Relaxed structures: In0.125Al0.875N/Al0.5625Ga0.4375N on GaN(0001)

Each layer is strained to the substrate's lattice, and an alloy is one quasirandom cell.

A superlattice of the two layers (Al36Ga9In3N48), relaxed in r2SCAN:
96
Lattice="6.364 0 0 -3.182 5.5114 0 0 0 30.2362" pbc="T T T"
N -1.719 4.672 0.587
N 1.719 4.667 0.594
N 0.003 1.692 0.661
N 3.18 1.839 0.675
Al 3.183 3.691 1.24
Al 1.585 0.91 1.259
Al 4.78 0.91 1.254
In -0.002 3.687 1.268
N 1.589 0.915 3.184
N 4.777 0.915 3.181
N 3.184 3.682 3.159
N 0 3.675 3.399
Al 3.183 1.844 3.743
Al 0 1.819 3.817
Al -1.612 4.6 3.807
Al 1.614 4.601 3.804
N 3.183 1.852 5.643
N 0 1.828 5.728
N -1.613 4.599 5.694
N 1.614 4.599 5.692
Al 1.618 0.917 6.247
Al 4.747 0.917 6.247
Al 0.001 3.702 6.234
Al 3.182 3.669 6.276
N 1.73 0.861 8.122
N 4.634 0.861 8.122
N 0 3.826 8.143
N 3.182 3.665 8.19
Al -1.599 4.616 8.75
In 0 1.827 8.783
Al 3.182 1.83 8.797
Al 1.598 4.616 8.752
N 3.182 1.838 10.749
N -1.72 4.68 10.652
N 1.718 4.68 10.656
N -0.001 1.7 10.904
Al 3.182 3.695 11.316
Al 1.599 0.904 11.38
Al 4.764 0.904 11.384
In -0.002 3.725 11.384
N 1.605 0.894 13.298
N 4.759 0.896 13.305
N 3.183 3.675 13.257
N -0.002 3.673 13.509
Al 0.003 1.806 13.896
Al 3.179 1.836 13.866
Al -1.611 4.59 13.929
Al 1.61 4.587 13.923
N 0.035 1.832 15.796
N 3.146 1.86 15.771
N 1.612 4.549 15.81
N -1.61 4.589 15.823
Al 1.596 0.911 16.378
Ga 4.768 0.915 16.387
Al 0 3.667 16.352
Al 3.185 3.664 16.404
N 1.632 0.895 18.271
N 4.736 0.897 18.338
N 0 3.707 18.266
N 3.185 3.664 18.309
Ga 0.011 1.834 18.876
Al 3.174 1.832 18.886
Al -1.587 4.591 18.864
Al 1.589 4.581 18.867
N 0.036 1.813 20.833
N 3.143 1.812 20.785
N -1.59 4.634 20.774
N 1.589 4.589 20.765
Al 1.595 0.913 21.411
Ga 4.767 0.915 21.411
Ga -0.004 3.675 21.404
Ga 3.185 3.671 21.391
N 1.591 0.953 23.325
N 4.772 0.955 23.389
N -0.004 3.636 23.362
N 3.185 3.635 23.352
Al 0.008 1.833 23.943
Al 3.173 1.834 23.937
Ga -1.592 4.596 23.959
Ga 1.591 4.587 23.958
N 3.141 1.86 25.835
N 0.037 1.859 25.857
N 1.59 4.55 25.917
N -1.592 4.592 25.931
Ga 4.763 0.928 26.447
Al 1.598 0.925 26.451
Al -0.001 3.671 26.478
Al 3.182 3.662 26.466
N 1.637 0.909 28.346
N 4.73 0.91 28.4
N 0 3.711 28.393
N 3.183 3.661 28.369
Al -1.612 4.607 28.936
Al 1.613 4.6 28.945
Ga 0.007 1.817 28.955
Al 3.177 1.842 28.982
